Relaxed point defects in Mg3Zn2O5 (R-3m)

Each is one defect in a periodic cell, named by the atoms that it adds and removes. Nearby atoms may have rearranged, and its site needn't be the most stable one. Unless it was free, the lattice is the bulk crystal's, which may come from another functional.

One Mg vacancy (Mg35O60Zn24, charge -2), relaxed in r2SCAN:
119
Lattice="8.985 5.1875 0 0 10.375 0 0 3.4583 12.1823" pbc="T T T"
Mg 1.467 7.837 0.003
Mg 7.521 13.023 0.003
O 0 3.455 1.168
O 3.011 3.477 1.177
O 1.506 6.03 1.18
O 4.47 6.059 1.179
O 2.993 8.651 1.176
O 5.976 8.665 1.177
O 4.515 11.246 1.179
O 7.48 11.217 1.18
O 5.993 13.839 1.175
O 7.38 6.121 1.274
O 0 8.517 1.281
O 1.607 11.308 1.273
Zn 0.002 1.67 2.342
Zn 1.438 9.553 2.342
Zn 7.548 14.741 2.341
Zn 1.504 4.294 2.425
Zn 4.508 4.349 2.43
Zn 2.968 6.926 2.43
Zn 5.972 6.936 2.449
Zn 4.48 9.536 2.429
Zn 7.482 9.482 2.427
Zn 3.015 12.123 2.449
Zn 6.018 12.113 2.428
Zn 0 6.887 2.454
O 1.496 2.611 3.722
O 0.001 5.187 3.702
O 2.992 5.188 3.708
O 5.98 5.181 3.718
O 1.512 7.776 3.719
O 4.497 7.782 3.702
O 7.492 7.797 3.72
O 0.001 10.379 3.708
O 3.007 10.368 3.716
O 5.993 10.376 3.709
O 4.49 12.969 3.701
O 7.473 12.963 3.719
Mg -0.001 3.452 4.877
Mg 2.993 3.461 4.884
Mg 4.491 6.049 4.879
Mg 1.499 6.052 4.884
Mg 7.489 6.055 4.866
Mg 0 8.647 4.861
Mg 5.996 8.649 4.883
Mg 2.989 8.652 4.865
Mg 1.499 11.241 4.865
Mg 4.493 11.237 4.88
Mg 7.487 11.238 4.883
Mg 5.996 13.839 4.866
O 0.002 1.73 6.089
O 1.496 4.325 6.091
O 4.494 4.324 6.091
O -0.001 6.917 6.09
O 3.003 6.918 6.089
O 5.986 6.917 6.088
O 1.495 9.507 6.088
O 4.493 9.509 6.089
O 7.49 9.513 6.094
O 2.998 12.105 6.09
O 5.984 12.104 6.089
O 7.49 14.694 6.087
Mg 0.001 5.186 7.318
Mg 2.988 5.183 7.314
Mg 1.499 7.78 7.296
Mg 4.492 7.783 7.3
Mg 7.487 7.776 7.313
Mg 2.991 10.372 7.295
Mg 5.995 10.37 7.314
Mg 1.498 12.966 7.315
Mg 4.494 12.971 7.299
Mg 7.486 12.969 7.297
Mg 5.996 15.561 7.296
Mg 8.984 15.57 7.303
O 1.512 6.057 8.461
O 4.496 6.051 8.478
O 0 8.646 8.476
O 2.992 8.645 8.47
O 8.984 8.641 8.471
O 5.979 8.653 8.461
O 1.494 11.222 8.458
O 4.487 11.239 8.478
O 7.473 11.244 8.46
O 3.008 13.841 8.462
O 5.992 13.834 8.47
O 7.49 16.41 8.46
Zn 0 6.945 9.724
Zn 2.969 6.907 9.749
Zn 5.972 6.897 9.729
Zn 4.507 9.484 9.749
Zn 3.015 12.086 9.729
Zn 6.018 12.095 9.749
Zn 1.437 4.28 9.837
Zn 1.504 9.539 9.752
Zn 7.548 9.468 9.837
Zn 0.002 12.162 9.834
Zn 4.479 14.672 9.75
Zn 7.482 14.726 9.752
O 0.001 5.315 10.898
O 7.381 7.712 10.904
O 1.607 12.901 10.905
O 2.994 5.182 11.003
O 1.507 7.804 10.998
O 4.472 7.774 11
O 0.002 10.379 11.01
O 3.01 10.356 11.002
O 5.993 10.37 11.002
O 4.516 12.963 10.999
O 7.481 12.991 10.998
O 5.977 15.544 11.002
Mg 1.467 5.998 12.175
Mg 4.494 6.052 12.18
Mg 0.001 8.646 12.18
Mg 2.996 8.646 12.18
Mg 6.057 8.647 12.18
Mg 4.494 11.24 12.18
Mg 7.519 11.185 12.175
Mg 2.93 13.833 12.18
Mg 5.991 13.833 12.18

One interstitial O atom (Mg36O61Zn24, charge -2), loosely relaxed in r2SCAN:
121
Lattice="8.985 5.1875 0 0 10.375 0 0 3.4583 12.1823" pbc="T T T"
Mg -0.001 0.004 0.015
Mg 1.503 2.589 0.011
Mg 2.99 10.373 0.011
Mg 5.994 10.374 0.012
Mg 8.983 10.381 0.014
Mg 7.48 12.966 0.013
O 4.489 6.057 0.584
O 3.002 3.433 1.152
O 0.02 3.469 1.188
O 1.478 6.073 1.153
O 7.505 6.073 1.158
O 2.967 8.654 1.151
O 6.016 8.655 1.152
O 1.497 11.241 1.17
O 4.491 11.219 1.186
O 7.486 11.242 1.171
O 5.981 13.81 1.156
O 8.965 13.843 1.188
Zn 4.482 4.278 2.403
Zn 2.96 6.944 2.377
Zn 6.022 6.949 2.393
Zn 0 1.711 2.47
Zn 1.495 4.319 2.47
Zn 1.506 9.523 2.464
Zn 4.493 9.518 2.467
Zn 7.475 9.524 2.465
Zn 2.982 12.114 2.464
Zn 5.999 12.118 2.464
Zn 8.983 12.089 2.469
Zn 7.48 14.7 2.475
O 4.488 6.06 2.912
O 1.446 2.519 3.724
O 1.502 7.781 3.702
O 7.49 7.784 3.705
O 0.079 10.361 3.725
O 8.906 10.363 3.723
O 2.961 10.453 3.72
O 6.029 10.459 3.719
O 7.539 12.903 3.724
O 4.493 12.964 3.708
O 2.652 4.971 3.875
O 6.326 4.989 3.885
O 4.502 8.188 3.871
Mg 4.503 6.049 4.804
Mg 2.97 3.412 4.916
Mg 0.013 3.464 4.886
Mg 1.459 6.046 4.907
Mg 7.533 6.049 4.913
Mg 2.982 8.688 4.91
Mg 6.013 8.693 4.915
Mg 1.496 11.235 4.904
Mg 4.495 11.222 4.886
Mg 7.492 11.24 4.903
Mg 6.017 13.792 4.915
Mg 8.976 13.838 4.886
O 0.013 6.913 6.115
O 2.991 6.916 6.097
O 5.999 6.919 6.103
O 1.502 9.508 6.115
O 7.487 9.511 6.118
O 2.99 12.107 6.119
O 5.999 12.109 6.119
O 4.494 14.676 6.106
O 8.976 17.287 6.118
O 1.445 4.288 6.192
O 4.495 9.575 6.186
O 7.542 14.664 6.194
Mg -0.001 5.18 7.315
Mg 2.997 5.179 7.272
Mg 1.51 7.777 7.3
Mg 4.494 7.784 7.279
Mg 7.477 7.778 7.304
Mg 0.003 10.366 7.316
Mg 3 10.383 7.323
Mg 5.987 10.385 7.324
Mg 1.478 12.966 7.317
Mg 4.494 12.968 7.303
Mg 7.509 12.967 7.317
Mg 5.99 15.555 7.274
O 4.492 6.02 8.448
O 1.508 6.048 8.493
O 0.02 8.64 8.511
O 2.996 8.639 8.473
O 5.99 8.64 8.476
O 8.966 8.64 8.511
O 1.469 11.252 8.461
O 4.493 11.26 8.49
O 7.517 11.253 8.461
O 2.99 13.827 8.492
O 5.996 13.829 8.494
O 7.478 16.424 8.496
Zn 2.996 6.893 9.714
Zn 5.988 6.895 9.717
Zn 1.489 9.506 9.722
Zn 7.496 9.506 9.725
Zn 2.985 12.12 9.719
Zn 6.001 12.12 9.72
Zn 4.492 14.7 9.737
Zn 1.5 4.32 9.754
Zn 0.005 6.908 9.755
Zn 4.493 9.505 9.778
Zn 7.484 14.696 9.755
Zn 8.979 17.284 9.755
O 4.491 7.677 10.868
O 2.903 10.427 10.862
O 6.081 10.428 10.866
O 0.021 5.193 11.003
O 2.993 5.162 11
O 1.487 7.772 11
O 7.496 7.773 11.003
O 1.479 12.982 11
O 4.493 12.987 10.996
O 7.505 12.983 11.001
O 5.991 15.539 11.001
O 8.963 15.569 11.002
Mg 2.975 8.633 12.113
Mg 6.007 8.634 12.119
Mg 4.492 11.267 12.107
Mg 1.485 11.246 12.168
Mg 7.499 11.246 12.171
Mg 4.492 16.415 12.171

One interstitial Mg atom (Mg37O60Zn24, charge +2), loosely relaxed in r2SCAN:
121
Lattice="8.985 5.1875 0 0 10.375 0 0 3.4583 12.1823" pbc="T T T"
O 4.43 6.017 1.11
O 1.549 11.207 1.115
O 7.484 11.309 1.11
O 2.964 3.426 1.184
O 1.453 6.045 1.184
O 7.478 6.086 1.164
O 3.017 8.614 1.184
O 6.006 8.631 1.155
O 8.957 8.635 1.164
O 0.012 8.686 1.182
O 4.53 11.232 1.183
O 5.971 13.872 1.182
Mg 7.479 7.794 2.008
Zn 4.4 4.23 2.426
Zn 1.469 4.31 2.432
Zn 2.871 6.886 2.423
Zn 0.041 7.046 2.428
Zn 1.585 9.425 2.428
Zn 4.522 9.497 2.43
Zn 3.116 12.072 2.426
Zn 5.952 12.228 2.427
Zn 7.487 14.726 2.426
Zn 0.484 1.454 2.575
Zn 5.497 6.629 2.568
Zn 7.495 10.088 2.575
O 1.529 2.607 3.729
O 0.03 5.205 3.733
O 3.014 5.198 3.683
O 5.99 5.153 3.724
O 1.501 7.781 3.718
O 4.466 7.793 3.725
O 0.003 10.342 3.724
O 2.979 10.386 3.685
O 5.967 10.392 3.729
O 7.49 12.942 3.685
O 4.492 12.968 3.717
O 7.494 7.779 3.836
Mg 2.996 3.459 4.913
Mg 1.501 6.053 4.915
Mg 7.489 6.053 4.915
Mg 0.003 8.644 4.914
Mg 2.997 8.647 4.911
Mg 5.997 8.642 4.916
Mg 8.984 8.643 4.919
Mg 4.491 11.24 4.914
Mg 5.99 13.83 4.912
Mg 4.465 6.033 4.979
Mg 1.528 11.22 4.981
Mg 7.489 11.273 4.988
O 1.501 4.323 6.09
O 0.004 6.928 6.104
O 2.989 6.913 6.097
O 5.979 6.906 6.103
O 1.509 9.504 6.099
O 4.492 9.51 6.088
O 7.489 9.523 6.111
O 0.014 12.093 6.105
O 3.002 12.1 6.099
O 5.988 12.115 6.103
O 4.483 14.691 6.097
O 7.488 14.694 6.087
Mg 0.002 5.185 7.31
Mg 2.987 5.181 7.32
Mg 1.508 7.785 7.303
Mg 4.494 7.777 7.31
Mg 7.488 7.769 7.299
Mg 0.002 10.375 7.31
Mg 3.004 10.369 7.319
Mg 5.988 10.372 7.309
Mg 1.496 12.965 7.312
Mg 4.482 12.972 7.302
Mg 7.488 12.983 7.317
Mg 5.988 15.562 7.309
O 0 3.45 8.472
O 4.488 6.047 8.477
O 1.499 6.051 8.474
O 3.001 8.641 8.483
O 5.989 8.636 8.47
O 0.007 8.654 8.472
O 1.502 11.235 8.478
O 4.49 11.238 8.471
O 7.487 11.245 8.491
O 2.988 13.829 8.484
O 5.983 13.841 8.47
O 7.487 16.424 8.479
Zn 1.502 4.308 9.728
Zn 0.037 6.939 9.674
Zn 2.999 6.904 9.725
Zn 5.984 6.906 9.722
Zn 1.5 9.514 9.723
Zn 4.484 9.496 9.725
Zn 7.486 9.464 9.671
Zn 0.004 12.094 9.722
Zn 2.989 12.092 9.725
Zn 5.948 12.126 9.672
Zn 4.489 14.701 9.722
Zn 7.486 14.715 9.72
O 7.485 13.001 10.949
O 0.02 5.174 10.954
O 3 5.178 10.992
O 1.484 7.773 10.998
O 4.48 7.769 10.989
O 7.486 7.795 10.997
O 0 10.385 10.99
O 2.983 10.365 10.991
O 5.962 10.36 10.95
O 1.504 12.958 10.991
O 4.5 12.961 10.996
O 5.986 15.572 10.989
Mg 7.481 11.242 11.824
Mg 0.006 3.46 12.141
Mg 1.497 6.043 12.143
Mg 4.488 6.049 12.135
Mg 2.968 8.628 12.139
Mg 5.976 8.645 12.138
Mg 1.496 11.237 12.135
Mg 4.484 11.23 12.14
Mg 3.016 13.817 12.141
Mg 5.992 13.841 12.141
Mg 8.976 13.841 12.142
Mg 7.485 16.455 12.138

One interstitial Mg atom (Mg37O60Zn24, charge +1, atomic moments summing to 0.7 μB), loosely relaxed in r2SCAN:
121
Lattice="8.985 5.1875 0 0 10.375 0 0 3.4583 12.1823" pbc="T T T"
O 4.417 6.008 1.097
O 7.483 6.088 1.132
O 6.008 8.631 1.121
O 8.957 8.631 1.131
O 1.564 11.198 1.102
O 7.485 11.326 1.098
O 2.966 3.425 1.178
O 1.455 6.046 1.177
O 3.018 8.615 1.178
O 0.014 8.684 1.176
O 4.53 11.233 1.177
O 5.971 13.87 1.176
Mg 7.477 7.795 2.02
Zn 4.398 4.232 2.428
Zn 1.452 4.304 2.431
Zn 2.873 6.884 2.426
Zn 0.038 7.046 2.431
Zn 1.587 9.427 2.429
Zn 4.539 9.489 2.429
Zn 3.115 12.07 2.428
Zn 5.955 12.228 2.43
Zn 7.486 14.745 2.424
Zn 0.485 1.453 2.567
Zn 5.494 6.625 2.564
Zn 7.494 10.093 2.571
O 1.537 2.607 3.746
O 5.982 5.143 3.745
O 3.008 5.195 3.693
O 1.501 7.783 3.727
O 4.456 7.792 3.744
O 0.009 10.335 3.743
O 2.984 10.383 3.694
O 5.962 10.401 3.75
O 4.491 12.968 3.728
O 7.489 12.952 3.695
O 0.033 5.216 3.754
O 7.493 7.779 3.856
Mg 2.996 3.462 4.912
Mg 1.505 6.054 4.915
Mg 7.488 6.057 4.911
Mg 0 8.642 4.913
Mg 2.996 8.65 4.911
Mg 5.999 8.639 4.914
Mg 8.98 8.64 4.917
Mg 4.487 11.239 4.914
Mg 5.992 13.828 4.913
Mg 4.463 6.032 4.975
Mg 1.528 11.221 4.975
Mg 7.489 11.276 4.981
O 1.498 4.323 6.098
O 0.004 6.927 6.111
O 2.988 6.914 6.106
O 5.971 6.9 6.116
O 1.509 9.504 6.105
O 4.492 9.509 6.096
O 7.488 9.532 6.12
O 0.019 12.088 6.118
O 3.003 12.101 6.107
O 5.987 12.114 6.11
O 4.481 14.69 6.106
O 7.488 14.697 6.095
Mg 0.003 5.185 7.311
Mg 2.985 5.18 7.317
Mg 1.506 7.785 7.303
Mg 4.494 7.779 7.311
Mg 7.486 7.771 7.29
Mg 0.002 10.372 7.31
Mg 3.004 10.368 7.317
Mg 5.986 10.371 7.309
Mg 1.496 12.967 7.311
Mg 4.484 12.971 7.304
Mg 7.487 12.984 7.313
Mg 5.988 15.559 7.31
O 4.486 6.046 8.473
O 1.5 6.052 8.47
O 3 8.641 8.48
O 5.991 8.635 8.468
O 8.982 8.635 8.468
O 0.006 8.652 8.469
O 1.503 11.235 8.474
O 4.489 11.238 8.469
O 7.487 11.247 8.482
O 2.989 13.829 8.481
O 5.983 13.839 8.468
O 7.487 16.426 8.474
Zn 1.502 4.307 9.727
Zn 0.036 6.937 9.677
Zn 2.999 6.904 9.726
Zn 5.984 6.907 9.722
Zn 1.496 9.513 9.723
Zn 4.484 9.494 9.726
Zn 7.487 9.467 9.674
Zn 0.004 12.095 9.723
Zn 2.99 12.092 9.726
Zn 5.951 12.124 9.676
Zn 4.491 14.7 9.723
Zn 7.487 14.718 9.721
O 0.023 5.172 10.943
O 5.963 10.359 10.94
O 7.486 13.002 10.938
O 3.003 5.177 10.983
O 1.486 7.773 10.99
O 4.481 7.767 10.983
O 7.486 7.794 10.989
O 0.002 10.387 10.983
O 2.982 10.365 10.982
O 1.506 12.956 10.984
O 4.5 12.962 10.988
O 5.985 15.574 10.982
Mg 7.484 11.241 11.834
Mg 0.01 3.461 12.145
Mg 1.499 6.039 12.145
Mg 4.489 6.048 12.138
Mg 2.963 8.626 12.14
Mg 5.975 8.647 12.143
Mg 1.497 11.238 12.139
Mg 4.484 11.226 12.143
Mg 3.021 13.814 12.142
Mg 5.996 13.843 12.144
Mg 8.974 13.843 12.145
Mg 7.485 16.462 12.139

One interstitial Zn atom (Mg36O60Zn25, charge +2), loosely relaxed in r2SCAN:
121
Lattice="8.985 5.1875 0 0 10.375 0 0 3.4583 12.1823" pbc="T T T"
O 4.435 6.021 1.116
O 7.484 6.07 1.146
O 5.992 8.642 1.137
O 8.977 8.643 1.14
O 1.549 11.208 1.117
O 7.485 11.303 1.115
O 2.971 3.429 1.183
O 1.456 6.046 1.183
O 3.014 8.616 1.183
O 0.009 8.684 1.183
O 4.529 11.234 1.182
O 5.976 13.871 1.183
Zn 7.483 7.801 2.053
Zn 4.413 4.242 2.428
Zn 1.48 4.315 2.433
Zn 2.88 6.89 2.425
Zn 0.036 7.034 2.427
Zn 1.574 9.431 2.427
Zn 4.509 9.501 2.432
Zn 3.108 12.077 2.425
Zn 5.954 12.22 2.427
Zn 7.487 14.721 2.435
Zn 0.458 1.466 2.559
Zn 5.529 6.647 2.556
Zn 7.488 10.054 2.565
O 1.523 2.606 3.723
O 0.025 5.2 3.727
O 3.01 5.195 3.683
O 5.99 5.159 3.724
O 1.498 7.781 3.714
O 4.468 7.792 3.722
O 0.001 10.348 3.723
O 2.98 10.383 3.683
O 5.965 10.388 3.727
O 7.488 12.948 3.685
O 4.492 12.969 3.715
O 7.49 7.779 3.889
Mg 0.008 3.461 4.933
Mg 2.998 3.459 4.911
Mg 7.488 6.041 4.931
Mg 1.5 6.054 4.912
Mg 0.002 8.642 4.913
Mg 2.992 8.647 4.91
Mg 5.982 8.648 4.931
Mg 4.489 11.242 4.912
Mg 5.988 13.829 4.912
Mg 4.464 6.034 4.971
Mg 1.526 11.222 4.971
Mg 7.487 11.272 4.977
O 1.502 4.324 6.089
O 0.002 6.925 6.1
O 2.988 6.913 6.095
O 5.973 6.904 6.108
O 1.506 9.505 6.096
O 4.488 9.511 6.088
O 7.487 9.528 6.113
O 0.017 12.092 6.109
O 3.001 12.101 6.096
O 5.988 12.112 6.1
O 4.483 14.692 6.096
O 7.487 14.692 6.088
Mg 0.003 5.187 7.313
Mg 2.986 5.181 7.317
Mg 1.505 7.784 7.302
Mg 4.489 7.777 7.312
Mg 7.487 7.771 7.298
Mg 0.003 10.372 7.312
Mg 3.003 10.368 7.317
Mg 5.986 10.374 7.312
Mg 1.5 12.965 7.313
Mg 4.485 12.971 7.303
Mg 7.487 12.982 7.316
Mg 5.986 15.56 7.311
O 0.001 3.449 8.472
O 4.486 6.046 8.476
O 1.5 6.052 8.475
O 2.997 8.641 8.482
O 5.987 8.636 8.471
O 0.007 8.652 8.472
O 1.502 11.234 8.476
O 4.489 11.239 8.474
O 7.486 11.244 8.488
O 2.991 13.828 8.482
O 5.982 13.839 8.472
O 7.487 16.424 8.477
Zn 1.504 4.308 9.723
Zn 0.032 6.936 9.68
Zn 3 6.905 9.724
Zn 5.985 6.906 9.72
Zn 1.5 9.513 9.722
Zn 4.484 9.496 9.723
Zn 7.486 9.465 9.677
Zn 0.004 12.093 9.721
Zn 2.99 12.093 9.724
Zn 5.955 12.123 9.679
Zn 4.489 14.7 9.721
Zn 7.487 14.714 9.716
O 0.021 5.173 10.956
O 3.004 5.176 10.99
O 1.486 7.773 10.997
O 4.481 7.769 10.989
O 7.486 7.793 10.998
O 0 10.386 10.988
O 2.983 10.364 10.99
O 5.966 10.36 10.955
O 1.507 12.958 10.989
O 4.501 12.961 10.997
O 7.487 12.998 10.952
O 5.988 15.574 10.988
Mg 7.485 11.24 11.854
Mg 0.015 3.454 12.134
Mg 1.509 6.038 12.134
Mg 4.491 6.05 12.136
Mg 2.969 8.629 12.141
Mg 5.971 8.641 12.133
Mg 1.495 11.238 12.136
Mg 4.477 11.226 12.133
Mg 3.018 13.817 12.142
Mg 5.993 13.85 12.133
Mg 8.978 13.85 12.133
Mg 7.486 16.455 12.139

One interstitial Zn atom (Mg36O60Zn25, charge +1, atomic moments summing to 0.8 μB), loosely relaxed in r2SCAN:
121
Lattice="8.985 5.1875 0 0 10.375 0 0 3.4583 12.1823" pbc="T T T"
O 0.013 3.465 1.094
O 4.424 6.013 1.114
O 7.486 6.047 1.1
O 5.975 8.652 1.093
O 1.562 11.201 1.115
O 7.486 11.317 1.113
O 2.977 3.43 1.177
O 1.462 6.051 1.176
O 3.01 8.618 1.177
O 0.014 8.676 1.175
O 4.525 11.238 1.176
O 5.974 13.863 1.175
Zn 7.486 7.8 2.056
Zn 4.416 4.247 2.429
Zn 1.458 4.305 2.428
Zn 2.886 6.889 2.427
Zn 0.031 7.028 2.43
Zn 1.572 9.435 2.429
Zn 4.531 9.491 2.428
Zn 3.103 12.077 2.428
Zn 5.959 12.215 2.429
Zn 7.487 14.738 2.425
Zn 0.438 1.476 2.555
Zn 5.55 6.66 2.554
Zn 7.489 10.033 2.563
O 1.54 2.601 3.739
O 5.977 5.146 3.739
O 0.029 5.22 3.745
O 3.004 5.192 3.691
O 1.497 7.782 3.722
O 4.45 7.788 3.738
O 0.012 10.334 3.739
O 2.985 10.38 3.69
O 5.96 10.407 3.744
O 4.492 12.969 3.722
O 7.487 12.956 3.693
O 7.487 7.78 3.941
Mg 0.008 3.462 4.926
Mg 2.997 3.461 4.907
Mg 7.487 6.041 4.924
Mg 1.503 6.054 4.909
Mg 2.992 8.649 4.907
Mg 5.98 8.649 4.925
Mg 4.486 11.241 4.909
Mg 5.99 13.828 4.909
Mg 8.984 13.829 4.909
Mg 4.465 6.035 4.965
Mg 1.523 11.223 4.965
Mg 7.487 11.271 4.972
O 1.502 4.324 6.1
O 0.003 6.928 6.107
O 2.986 6.913 6.103
O 5.966 6.899 6.124
O 1.508 9.503 6.103
O 4.486 9.512 6.1
O 7.486 9.535 6.128
O 0.022 12.087 6.125
O 3.003 12.101 6.104
O 5.985 12.116 6.107
O 4.48 14.689 6.103
O 7.487 14.693 6.099
Mg -0.001 5.188 7.311
Mg 2.987 5.182 7.315
Mg 1.504 7.784 7.302
Mg 4.491 7.775 7.311
Mg 7.486 7.772 7.293
Mg 0.004 10.373 7.31
Mg 3.001 10.37 7.315
Mg 5.989 10.375 7.31
Mg 1.497 12.963 7.311
Mg 4.484 12.971 7.302
Mg 7.487 12.979 7.313
Mg 5.984 15.56 7.31
O 0 3.448 8.47
O 4.484 6.045 8.479
O 1.499 6.052 8.47
O 3 8.642 8.477
O 5.987 8.636 8.47
O 0.006 8.652 8.468
O 1.503 11.233 8.479
O 4.488 11.239 8.469
O 7.486 11.247 8.486
O 2.987 13.829 8.478
O 5.982 13.839 8.468
O 7.486 16.422 8.475
Zn 1.503 4.308 9.726
Zn 0.031 6.935 9.684
Zn 2.999 6.906 9.726
Zn 5.986 6.907 9.723
Zn 1.499 9.511 9.723
Zn 4.485 9.495 9.725
Zn 7.487 9.466 9.681
Zn 0.002 12.094 9.723
Zn 2.99 12.094 9.726
Zn 5.957 12.123 9.683
Zn 4.489 14.699 9.723
Zn 7.487 14.715 9.719
O 0.024 5.172 10.941
O 5.964 10.36 10.94
O 7.487 13.002 10.938
O 3.005 5.177 10.984
O 1.494 7.777 10.981
O 4.482 7.768 10.984
O 7.487 7.785 10.984
O 0.003 10.386 10.983
O 2.984 10.365 10.984
O 1.507 12.956 10.984
O 4.495 12.965 10.981
O 5.987 15.573 10.983
Mg 7.486 11.241 11.865
Mg 0.016 3.455 12.138
Mg 1.509 6.038 12.139
Mg 4.491 6.049 12.143
Mg 2.967 8.628 12.147
Mg 5.972 8.642 12.138
Mg 1.498 11.237 12.143
Mg 4.479 11.225 12.139
Mg 3.021 13.815 12.147
Mg 5.995 13.849 12.139
Mg 8.978 13.85 12.138
Mg 7.486 16.458 12.144

O in place of one Mg atom (Mg35O61Zn24, charge +2), loosely relaxed in r2SCAN:
120
Lattice="8.985 5.1875 0 0 10.375 0 0 3.4583 12.1823" pbc="T T T"
Mg 4.481 2.599 0.001
Mg 2.963 10.389 0.002
Mg 5.987 10.363 0
Mg 5.96 5.231 0.072
O 8.92 14.024 0.926
O 0.003 3.454 1.185
O 3.005 3.492 1.173
O 1.452 6.116 1.171
O 4.458 6.073 1.198
O 2.961 8.663 1.165
O 5.978 8.658 1.192
O 4.529 11.251 1.176
O 7.523 11.255 1.199
O 6.031 13.849 1.188
O 7.329 6.143 1.326
O 1.61 11.294 1.275
Zn 0.017 1.676 2.382
Zn 1.5 4.275 2.448
Zn 2.965 6.924 2.43
Zn 4.492 9.54 2.44
Zn 4.457 4.333 2.454
Zn 0 6.768 2.529
Zn 5.942 6.963 2.49
Zn 7.484 9.463 2.455
Zn 1.558 9.584 2.452
Zn 3.013 12.132 2.456
Zn 5.989 12.096 2.458
Zn 7.413 14.745 2.496
O 1.461 7.789 3.63
O 1.492 2.579 3.718
O 2.971 5.184 3.694
O 5.956 5.183 3.724
O 4.497 7.774 3.69
O 7.472 7.768 3.72
O 8.982 10.33 3.726
O 3.018 10.358 3.725
O 5.999 10.368 3.704
O 4.485 12.962 3.688
O 7.511 12.964 3.651
O 8.969 15.531 3.658
Mg 2.984 3.446 4.893
Mg 1.494 6.028 4.895
Mg 4.471 6.042 4.895
Mg 7.481 6.055 4.896
Mg 2.993 8.637 4.881
Mg 5.992 8.642 4.904
Mg 8.98 8.618 4.895
Mg 1.499 11.235 4.887
Mg 4.495 11.228 4.891
Mg 7.482 11.216 4.9
Mg 5.978 13.819 4.888
Mg 8.984 13.824 4.869
O 1.488 4.304 6.103
O 2.981 6.912 6.067
O 5.98 6.908 6.108
O 1.494 9.493 6.071
O 4.502 9.494 6.108
O 7.484 9.493 6.116
O 2.999 12.086 6.091
O 5.989 12.098 6.079
O 8.981 12.097 6.07
O 4.483 14.686 6.085
O 7.482 14.69 6.081
O 8.98 17.271 6.102
Mg 0.001 5.179 7.295
Mg 2.975 5.169 7.297
Mg 1.495 7.766 7.279
Mg 4.476 7.768 7.286
Mg 7.484 7.769 7.312
Mg 2.998 10.352 7.283
Mg 5.992 10.367 7.301
Mg 1.507 12.956 7.291
Mg 4.494 12.961 7.282
Mg 7.485 12.962 7.282
Mg 5.977 15.543 7.281
Mg 8.983 15.54 7.277
O 1.488 6.041 8.461
O 4.457 6.028 8.456
O 0 8.635 8.478
O 3.003 8.621 8.48
O 8.971 8.608 8.527
O 1.511 11.198 8.459
O 4.488 11.233 8.494
O 7.471 11.249 8.454
O 2.999 13.808 8.473
O 5.988 13.831 8.478
O 7.474 16.435 8.524
O 6.019 8.619 8.551
Zn 5.869 6.839 9.648
Zn 0.009 6.947 9.718
Zn 2.948 6.889 9.729
Zn 1.52 9.483 9.72
Zn 4.511 9.481 9.749
Zn 7.531 9.595 9.731
Zn 0.079 12.055 9.68
Zn 3.064 12.082 9.691
Zn 6.023 12.11 9.743
Zn 4.462 14.664 9.731
Zn 7.485 14.683 9.722
Zn 1.443 4.308 9.799
O 8.982 10.503 10.903
O 1.664 12.875 10.853
O 2.993 5.186 10.993
O 1.521 7.806 11
O 4.576 7.772 11.004
O 3.035 10.357 10.979
O 6.029 10.351 11.011
O 4.515 12.96 10.991
O 7.486 13.003 11.006
O 5.99 15.598 10.979
O 8.979 15.603 10.988
O 7.692 7.818 11.247
Mg 1.556 11.23 12.105
Mg 1.474 6.006 12.18
Mg 0.014 8.637 12.178
Mg 2.994 8.642 12.178
Mg 4.504 11.25 12.181
Mg 7.521 11.213 12.178
Mg 7.424 16.314 12.18
O 8.744 18.584 12.178
